Relaxed structures: P4/nmm PrOCl(001) on Fm-3m MgSe(100)

8 cells of PrOCl(001) on 9 of MgSe(100), with [1-10] along [011]; the film is strained by +0.5% and +0.5% in the plane and −0.4% along its normal. The learned potential PET-MAD placed the film on the substrate, for up to three pairs of terminations. DFT then relaxed up to 6 Å on each side of the interface, with the rest of the substrate held and the rest of the film rigid, and the same atoms of each slab alone.

The interface (48 Cl, 63 Mg, 48 O, 48 Pr and 63 Se atoms), relaxed in r2SCAN+rVV10:
270
Lattice="11.5633 0 0 0 11.5633 0 0 0 51.84" pbc="T T F"
Se 1.933 1.92 6.692
Se 5.788 1.92 6.692
Se 9.642 1.92 6.692
Se 1.933 5.774 6.692
Se 5.788 5.774 6.692
Se 9.642 5.774 6.692
Se 1.933 9.629 6.692
Se 5.788 9.629 6.692
Se 9.642 9.629 6.692
Mg 0.005 3.851 6.906
Mg 3.86 3.851 6.906
Mg 7.714 3.851 6.906
Mg 0.005 7.705 6.906
Mg 3.86 7.705 6.906
Mg 7.714 7.705 6.906
Mg 0.005 11.559 6.906
Mg 3.86 11.559 6.906
Mg 7.714 11.559 6.906
Mg 1.928 1.928 9.429
Mg 5.783 1.928 9.429
Mg 9.637 1.928 9.429
Mg 1.928 5.783 9.429
Mg 5.783 5.783 9.429
Mg 9.637 5.783 9.429
Mg 1.928 9.637 9.429
Mg 5.783 9.637 9.429
Mg 9.637 9.637 9.429
Se 3.853 3.852 9.536
Se 7.707 3.852 9.536
Se 11.562 3.852 9.536
Se 3.853 7.706 9.536
Se 7.707 7.706 9.536
Se 11.562 7.706 9.536
Se 3.853 11.561 9.536
Se 7.707 11.561 9.536
Se 11.562 11.561 9.536
Mg 0 0 12.224
Mg 3.854 0 12.224
Mg 7.709 0 12.224
Se 1.927 1.927 12.224
Se 5.782 1.927 12.224
Se 9.636 1.927 12.224
Mg 0 3.854 12.224
Mg 3.854 3.854 12.224
Mg 7.709 3.854 12.224
Se 1.927 5.782 12.224
Se 5.782 5.782 12.224
Se 9.636 5.782 12.224
Mg 0 7.709 12.224
Mg 3.854 7.709 12.224
Mg 7.709 7.709 12.224
Se 1.927 9.636 12.224
Se 5.782 9.636 12.224
Se 9.636 9.636 12.224
Se 0 0 14.949
Se 3.854 0 14.949
Se 7.709 0 14.949
Mg 1.927 1.927 14.949
Mg 5.782 1.927 14.949
Mg 9.636 1.927 14.949
Se 0 3.854 14.949
Se 3.854 3.854 14.949
Se 7.709 3.854 14.949
Mg 1.927 5.782 14.949
Mg 5.782 5.782 14.949
Mg 9.636 5.782 14.949
Se 0 7.709 14.949
Se 3.854 7.709 14.949
Se 7.709 7.709 14.949
Mg 1.927 9.636 14.949
Mg 5.782 9.636 14.949
Mg 9.636 9.636 14.949
Mg 0 0 17.675
Mg 3.854 0 17.675
Mg 7.709 0 17.675
Se 1.927 1.927 17.675
Se 5.782 1.927 17.675
Se 9.636 1.927 17.675
Mg 0 3.854 17.675
Mg 3.854 3.854 17.675
Mg 7.709 3.854 17.675
Se 1.927 5.782 17.675
Se 5.782 5.782 17.675
Se 9.636 5.782 17.675
Mg 0 7.709 17.675
Mg 3.854 7.709 17.675
Mg 7.709 7.709 17.675
Se 1.927 9.636 17.675
Se 5.782 9.636 17.675
Se 9.636 9.636 17.675
Se 7.721 0.007 20.37
Se 11.555 0.011 20.373
Mg 1.952 1.927 20.447
Mg 5.761 1.926 20.439
Se 7.721 3.848 20.371
Se 11.555 3.844 20.373
Se 3.852 3.876 20.378
Mg 9.637 5.805 20.444
Se 0.02 7.709 20.381
Se 3.856 7.708 20.375
Se 7.686 7.709 20.378
Mg 9.637 9.613 20.443
Se 3.852 11.541 20.379
Mg 9.634 1.928 20.461
Mg 1.917 5.776 20.459
Mg 5.789 5.771 20.46
Mg 1.918 9.643 20.459
Mg 5.788 9.647 20.461
Mg 3.855 7.708 22.949
Mg 7.718 0.008 22.975
Mg 11.555 0.009 22.973
Mg 7.718 3.846 22.976
Mg 11.556 3.845 22.974
Mg 3.854 3.872 23.038
Mg 7.689 7.709 23.033
Mg 3.854 11.546 23.045
Se 1.949 1.927 23.145
Se 5.768 1.927 23.127
Se 9.635 5.801 23.138
Mg 0.017 7.709 23.053
Se 9.635 9.618 23.139
Se 1.917 5.774 23.226
Se 5.789 5.771 23.231
Se 1.918 9.643 23.225
Se 5.788 9.646 23.229
Se 9.637 1.929 23.324
Cl 3.808 4.667 26.278
Cl 0.714 7.728 26.255
Cl 6.851 7.728 26.284
Cl 3.808 10.81 26.266
Cl 0.808 1.958 26.432
Cl 6.773 1.958 26.435
Cl 9.562 4.75 26.436
Cl 9.562 10.72 26.431
Pr 3.789 1.954 27.746
Pr 9.57 1.954 27.743
Pr 0.876 4.82 27.727
Pr 6.703 4.819 27.728
Pr 3.795 7.733 27.701
Pr 9.57 7.733 27.734
Pr 0.876 10.651 27.725
Pr 6.703 10.651 27.727
O 2.343 0.501 28.928
O 5.236 0.502 28.932
O 2.343 3.405 28.931
O 5.236 3.404 28.935
O 2.352 6.297 28.861
O 5.229 6.297 28.868
O 8.122 6.289 28.93
O 11.024 6.289 28.925
O 2.352 9.174 28.858
O 5.229 9.174 28.865
O 8.121 9.181 28.928
O 11.024 9.181 28.923
O 8.122 0.504 28.962
O 11.021 0.503 28.958
O 8.122 3.402 28.964
O 11.021 3.403 28.961
Pr 0.898 1.953 30.128
Pr 6.681 1.953 30.13
Pr 9.572 4.846 30.127
Pr 3.79 4.851 30.096
Pr 0.904 7.736 30.09
Pr 6.678 7.736 30.093
Pr 3.79 10.62 30.093
Pr 9.572 10.624 30.125
Cl 3.79 1.953 31.436
Cl 9.572 1.953 31.436
Cl 0.899 4.844 31.436
Cl 6.681 4.844 31.436
Cl 3.79 7.735 31.436
Cl 9.572 7.735 31.436
Cl 0.899 10.626 31.436
Cl 6.681 10.626 31.436
Cl 0.899 1.953 33.177
Cl 6.681 1.953 33.177
Cl 3.79 4.843 33.177
Cl 9.572 4.843 33.177
Cl 0.899 7.734 33.177
Cl 6.681 7.734 33.177
Cl 3.79 10.625 33.177
Cl 9.572 10.625 33.177
Pr 3.788 1.953 34.505
Pr 9.57 1.953 34.505
Pr 0.898 4.844 34.505
Pr 6.679 4.844 34.505
Pr 3.788 7.735 34.505
Pr 9.57 7.735 34.505
Pr 0.898 10.626 34.505
Pr 6.679 10.626 34.505
O 2.341 0.508 35.695
O 5.235 0.509 35.696
O 8.123 0.508 35.695
O 11.017 0.509 35.696
O 2.344 3.4 35.696
O 5.232 3.399 35.695
O 8.126 3.4 35.696
O 11.014 3.399 35.695
O 2.341 6.29 35.695
O 5.235 6.29 35.696
O 8.123 6.29 35.695
O 11.017 6.29 35.696
O 2.344 9.181 35.696
O 5.232 9.181 35.695
O 8.126 9.181 35.696
O 11.014 9.181 35.695
Pr 0.898 1.955 36.885
Pr 6.68 1.955 36.885
Pr 3.789 4.846 36.885
Pr 9.571 4.846 36.885
Pr 0.898 7.737 36.885
Pr 6.68 7.737 36.885
Pr 3.789 10.628 36.885
Pr 9.571 10.628 36.885
Cl 3.79 1.953 38.214
Cl 9.572 1.953 38.214
Cl 0.899 4.844 38.214
Cl 6.681 4.844 38.214
Cl 3.79 7.735 38.214
Cl 9.572 7.735 38.214
Cl 0.899 10.626 38.214
Cl 6.681 10.626 38.214
Cl 0.899 1.953 39.954
Cl 6.681 1.953 39.954
Cl 3.79 4.843 39.954
Cl 9.572 4.843 39.954
Cl 0.899 7.734 39.954
Cl 6.681 7.734 39.954
Cl 3.79 10.625 39.954
Cl 9.572 10.625 39.954
Pr 3.788 1.954 41.324
Pr 9.57 1.954 41.324
Pr 0.897 4.845 41.324
Pr 6.679 4.845 41.324
Pr 3.788 7.736 41.324
Pr 9.57 7.736 41.324
Pr 0.897 10.627 41.324
Pr 6.679 10.627 41.324
O 2.346 0.51 42.535
O 5.237 0.508 42.537
O 8.128 0.51 42.535
O 11.019 0.508 42.537
O 2.347 3.399 42.537
O 5.237 3.401 42.535
O 8.128 3.399 42.537
O 11.019 3.401 42.535
O 2.346 6.292 42.535
O 5.237 6.289 42.537
O 8.128 6.292 42.535
O 11.019 6.289 42.537
O 2.347 9.18 42.537
O 5.237 9.182 42.535
O 8.128 9.18 42.537
O 11.019 9.182 42.535
Pr 0.901 1.957 43.754
Pr 6.683 1.957 43.754
Pr 3.792 4.848 43.754
Pr 9.574 4.848 43.754
Pr 0.901 7.739 43.754
Pr 6.683 7.739 43.754
Pr 3.792 10.63 43.754
Pr 9.574 10.63 43.754
Cl 3.791 1.951 45.173
Cl 9.572 1.951 45.173
Cl 0.9 4.842 45.173
Cl 6.682 4.842 45.173
Cl 3.791 7.733 45.173
Cl 9.572 7.733 45.173
Cl 0.9 10.624 45.173
Cl 6.682 10.624 45.173

The strained slab of P4/nmm PrOCl(001) alone (48 Cl, 48 O and 48 Pr atoms), relaxed in r2SCAN+rVV10:
144
Lattice="11.5633 0 0 0 11.5633 0 0 0 32" pbc="T T F"
Cl 0.903 1.952 6.62
Cl 6.684 1.951 6.62
Cl 3.794 4.843 6.621
Cl 9.575 4.842 6.62
Cl 0.902 7.732 6.621
Cl 6.684 7.733 6.62
Cl 3.793 10.624 6.62
Cl 9.576 10.623 6.62
Pr 3.794 1.953 8.029
Pr 9.575 1.953 8.029
Pr 0.903 4.844 8.029
Pr 6.684 4.844 8.029
Pr 3.794 7.735 8.029
Pr 9.575 7.735 8.029
Pr 0.903 10.626 8.029
Pr 6.684 10.626 8.029
O 2.348 0.507 9.221
O 5.239 0.507 9.221
O 8.13 0.507 9.221
O 11.021 0.507 9.221
O 2.348 3.398 9.221
O 5.239 3.398 9.221
O 8.13 3.398 9.221
O 11.021 3.398 9.221
O 2.348 6.289 9.221
O 5.239 6.289 9.221
O 8.13 6.289 9.221
O 11.021 6.289 9.221
O 2.348 9.18 9.221
O 5.239 9.18 9.221
O 8.13 9.18 9.221
O 11.021 9.18 9.221
Pr 0.903 1.953 10.412
Pr 6.684 1.953 10.412
Pr 3.794 4.843 10.412
Pr 9.575 4.844 10.412
Pr 0.903 7.734 10.412
Pr 6.684 7.734 10.412
Pr 3.793 10.625 10.412
Pr 9.575 10.625 10.412
Cl 3.793 1.952 11.743
Cl 9.575 1.952 11.743
Cl 0.903 4.843 11.743
Cl 6.684 4.843 11.743
Cl 3.793 7.734 11.743
Cl 9.575 7.734 11.743
Cl 0.903 10.624 11.743
Cl 6.684 10.624 11.743
Cl 0.902 1.951 13.484
Cl 6.684 1.951 13.484
Cl 3.793 4.842 13.484
Cl 9.575 4.842 13.484
Cl 0.902 7.733 13.484
Cl 6.684 7.733 13.484
Cl 3.793 10.624 13.484
Cl 9.575 10.624 13.484
Pr 3.792 1.952 14.812
Pr 9.573 1.952 14.812
Pr 0.901 4.843 14.812
Pr 6.682 4.843 14.812
Pr 3.792 7.733 14.812
Pr 9.573 7.733 14.812
Pr 0.901 10.624 14.812
Pr 6.682 10.624 14.812
O 2.345 0.507 16.002
O 5.238 0.507 16.002
O 8.126 0.507 16.002
O 11.02 0.507 16.002
O 2.347 3.398 16.002
O 5.235 3.397 16.002
O 8.129 3.398 16.002
O 11.017 3.397 16.002
O 2.345 6.288 16.002
O 5.238 6.289 16.002
O 8.126 6.288 16.002
O 11.02 6.289 16.002
O 2.347 9.18 16.002
O 5.235 9.179 16.002
O 8.129 9.18 16.002
O 11.017 9.179 16.002
Pr 0.902 1.954 17.192
Pr 6.683 1.954 17.192
Pr 3.792 4.845 17.192
Pr 9.574 4.845 17.192
Pr 0.902 7.736 17.192
Pr 6.683 7.736 17.192
Pr 3.792 10.627 17.192
Pr 9.574 10.627 17.192
Cl 3.793 1.952 18.52
Cl 9.575 1.952 18.52
Cl 0.903 4.843 18.52
Cl 6.684 4.843 18.52
Cl 3.793 7.734 18.52
Cl 9.575 7.734 18.52
Cl 0.903 10.624 18.52
Cl 6.684 10.624 18.52
Cl 0.902 1.951 20.261
Cl 6.684 1.951 20.261
Cl 3.793 4.842 20.261
Cl 9.575 4.842 20.261
Cl 0.902 7.733 20.261
Cl 6.684 7.733 20.261
Cl 3.793 10.624 20.261
Cl 9.575 10.624 20.261
Pr 3.791 1.953 21.631
Pr 9.573 1.953 21.631
Pr 0.9 4.843 21.631
Pr 6.682 4.843 21.631
Pr 3.791 7.734 21.631
Pr 9.573 7.734 21.631
Pr 0.9 10.625 21.631
Pr 6.682 10.625 21.631
O 2.349 0.508 22.842
O 5.241 0.506 22.844
O 8.131 0.508 22.842
O 11.022 0.506 22.844
O 2.35 3.397 22.844
O 5.24 3.399 22.842
O 8.132 3.397 22.844
O 11.022 3.399 22.842
O 2.349 6.29 22.842
O 5.241 6.288 22.844
O 8.131 6.29 22.842
O 11.022 6.288 22.844
O 2.35 9.179 22.844
O 5.24 9.181 22.842
O 8.132 9.179 22.844
O 11.022 9.181 22.842
Pr 0.904 1.956 24.061
Pr 6.686 1.956 24.061
Pr 3.795 4.846 24.061
Pr 9.577 4.846 24.061
Pr 0.904 7.737 24.061
Pr 6.686 7.737 24.061
Pr 3.795 10.628 24.061
Pr 9.577 10.628 24.061
Cl 3.794 1.95 25.48
Cl 9.576 1.95 25.48
Cl 0.903 4.841 25.48
Cl 6.685 4.841 25.48
Cl 3.794 7.732 25.48
Cl 9.576 7.732 25.48
Cl 0.903 10.622 25.48
Cl 6.685 10.622 25.48
